Relaxed surfaces of MnSnRh2 (Fm-3m)

Miller indices refer to the conventional cell with roughly a = 6.3 Å. A slab's termination, or an adsorbate's site, needn't be the most stable one. Unless it was free, the lattice is the bulk crystal's, which may come from another functional.

A (110) slab (4 Mn, 8 Rh and 4 Sn atoms, net moment 18.1 μB), relaxed in RPBE:
16
Lattice="4.4843 0 0 0 6.3418 0 0 0 21.0665" pbc="T T F"
Sn 0 3.171 6.999
Mn 0 0 7.151
Rh 2.242 1.633 7.325
Rh 2.242 4.708 7.325
Sn 2.242 0 9.439
Rh 0 1.599 9.397
Mn 2.242 3.171 9.428
Rh 0 4.743 9.397
Mn 0 0 11.638
Sn 0 3.171 11.628
Rh 2.242 1.572 11.67
Rh 2.242 4.77 11.67
Rh 0 1.537 13.742
Rh 0 4.804 13.742
Mn 2.242 3.171 13.916
Sn 2.242 0 14.067

A (110) slab with N added as an adsorbate (8 Mn, 1 N, 16 Rh and 8 Sn atoms, net moment 34.8 μB), relaxed in RPBE with the first 16 atoms held:
33
Lattice="4.4843 6.3418 0 -4.4843 6.3418 0 0 0 21.0665" pbc="T T F"
Sn 0 3.171 5.749
Sn 0 9.513 5.749
Mn 0 0 5.901
Mn 0 6.342 5.901
Rh -2.242 4.708 6.075
Rh 2.242 4.708 6.075
Rh -2.242 7.975 6.075
Rh 2.242 7.975 6.075
Rh 0 1.599 8.147
Rh 0 4.743 8.147
Rh 0 7.941 8.147
Rh 0 11.085 8.147
Mn -2.242 3.171 8.178
Mn 2.242 3.171 8.178
Sn -2.242 6.342 8.189
Sn 2.242 6.342 8.189
Sn 0.005 3.171 10.325
Mn -0.003 0.029 10.39
Rh -2.244 4.76 10.426
Rh 2.236 4.777 10.435
Mn -0.003 6.313 10.39
Rh -2.248 7.907 10.435
Rh 2.241 7.924 10.426
Sn 0.001 9.513 10.393
Rh 0.044 7.796 12.48
Rh 0.044 11.229 12.48
Rh 0.047 1.735 12.604
Rh 0.047 4.606 12.604
Mn -2.076 9.513 12.681
Mn 2.185 9.513 12.687
Sn 2.274 6.322 12.81
Sn -2.21 6.362 12.81
N -0.833 3.171 13.659

A (110) slab with O added as an adsorbate (8 Mn, 1 O, 16 Rh and 8 Sn atoms, net moment 35.5 μB), relaxed in RPBE with the first 16 atoms held:
33
Lattice="4.4843 6.3418 0 -4.4843 6.3418 0 0 0 21.0665" pbc="T T F"
Sn 0 3.171 5.749
Sn 0 9.513 5.749
Mn 0 0 5.901
Mn 0 6.342 5.901
Rh -2.242 4.708 6.075
Rh 2.242 4.708 6.075
Rh -2.242 7.975 6.075
Rh 2.242 7.975 6.075
Rh 0 1.599 8.147
Rh 0 4.743 8.147
Rh 0 7.941 8.147
Rh 0 11.085 8.147
Mn -2.242 3.171 8.178
Mn 2.242 3.171 8.178
Sn -2.242 6.342 8.189
Sn 2.242 6.342 8.189
Sn 0.007 3.171 10.327
Mn 0.003 0.026 10.406
Rh -2.24 4.765 10.426
Rh 2.238 4.777 10.422
Mn 0.003 6.316 10.406
Rh -2.246 7.906 10.422
Rh 2.245 7.918 10.426
Sn 0.003 9.513 10.388
Rh 0.016 7.829 12.489
Rh 0.016 11.197 12.489
Rh 0.03 1.71 12.56
Rh 0.03 4.632 12.56
Mn -2.13 9.513 12.666
Mn 2.159 9.513 12.695
Sn 2.241 6.307 12.789
Sn -2.243 6.377 12.789
O -0.914 3.171 13.82

A (110) slab (8 Mn, 16 Rh and 8 Sn atoms, net moment 36.3 μB), relaxed in RPBE with the first 16 atoms held:
32
Lattice="4.4843 6.3418 0 -4.4843 6.3418 0 0 0 21.0665" pbc="T T F"
Sn 0 3.171 5.749
Sn 0 9.513 5.749
Mn 0 0 5.901
Mn 0 6.342 5.901
Rh -2.242 4.708 6.075
Rh 2.242 4.708 6.075
Rh -2.242 7.975 6.075
Rh 2.242 7.975 6.075
Rh 0 1.599 8.147
Rh 0 4.743 8.147
Rh 0 7.941 8.147
Rh 0 11.085 8.147
Mn -2.242 3.171 8.178
Mn 2.242 3.171 8.178
Sn -2.242 6.342 8.189
Sn 2.242 6.342 8.189
Sn -0.006 3.171 10.376
Rh -2.248 4.767 10.417
Rh 2.237 4.766 10.419
Mn -0.004 6.343 10.387
Mn 4.48 6.341 10.387
Rh -2.247 7.918 10.419
Rh 2.236 7.917 10.417
Sn -0.005 9.513 10.373
Rh -0.004 1.537 12.492
Rh -0.004 4.805 12.492
Rh -0.003 7.882 12.489
Rh -0.003 11.143 12.489
Mn 2.238 3.171 12.664
Mn 2.241 9.513 12.663
Sn -2.246 6.342 12.814
Sn 2.238 6.342 12.814
